Monoclinic CdInGaSe2Te2 from first principles

CdInGaSe2Te2 was modelled from CdGa2Se2Te2 (C2; itself a constructed crystal) by replacing 50% of the Ga by In in an ordered pattern.

Method
Our DFT code relaxed the cell in r2SCAN, with our DFT code's soft PAW datasets, plane waves to 500 eV, Gaussian smearing of 0.02 eV. A copy was also relaxed with the hybrid HSE06 (VASP) and PBEsol (our DFT code).

Computing times, on virtual CPUs of a shared AMD EPYC server
Method | k-points | One run
r2SCAN (our DFT code) | 5×5×6 | 2 min on 1 CPU
PBEsol (our DFT code) | 5×5×6 | 78 s on 1 CPU
SCAN+rVV10 (VASP) | 5×5×6 | not given
r2SCAN+D3(BJ) (our DFT code) | 5×5×6 | 66 s on 1 CPU
SCAN0 (VASP) | 3×3×3 | not given
HSE06 (VASP) | 3×3×3 | not given
One run is the wall time to compute the 7-atom cell from scratch, at fixed geometry with those k-points, plus any analysis of its bands, orbitals and charges, which differs between methods. Semilocal runs correct the energies, forces and stresses of SCAN0 (VASP) and HSE06 (VASP) for a coarse k-mesh, and a single run's time leaves them out.

Spin-orbit coupling is left out of the properties listed below, though the crystal holds Te. The HSE06 k-mesh is coarse, which can put its gap about 0.05 eV off.

Structure
The crystal is monoclinic (C2). Its primitive cell in extended XYZ format, in Å:
7
Lattice="4.2869 -5.7307 -0.0047 4.2869 5.7307 -0.0047 -4.2167 0 4.4881" pbc="T T T"
In 4.287 0.01 -0.005
Ga 2.179 -2.718 2.239
Se 2.169 -1.563 4.382
Se 2.188 -1.563 0.097
Cd 4.287 5.714 -0.005
Te 4.197 1.698 2.227
Te 0.161 1.698 2.251

Stability
At 0 K, r2SCAN finds no imaginary vibration at the zone centre.

Properties
Band gap (eV): r2SCAN gives 1.41, HSE06 gives 1.77, PBEsol gives 0.89
Formation energy (eV/atom): r2SCAN gives −0.608, HSE06 gives −0.603, PBEsol gives −0.435
Volume per atom (Å³): r2SCAN gives 31.47, HSE06 gives 31.58, PBEsol gives 30.17
Mean static permittivity: r2SCAN gives 10.8
Bulk modulus (GPa): PBEsol gives 30

In r2SCAN the gap is direct; the valence edge is mainly Te p and Se p. SCAN0 typically makes a semiconductor's gap 0.7 eV too wide. The hybrid SCAN0 in the program VASP disagrees on the band gap, giving 2.63 eV.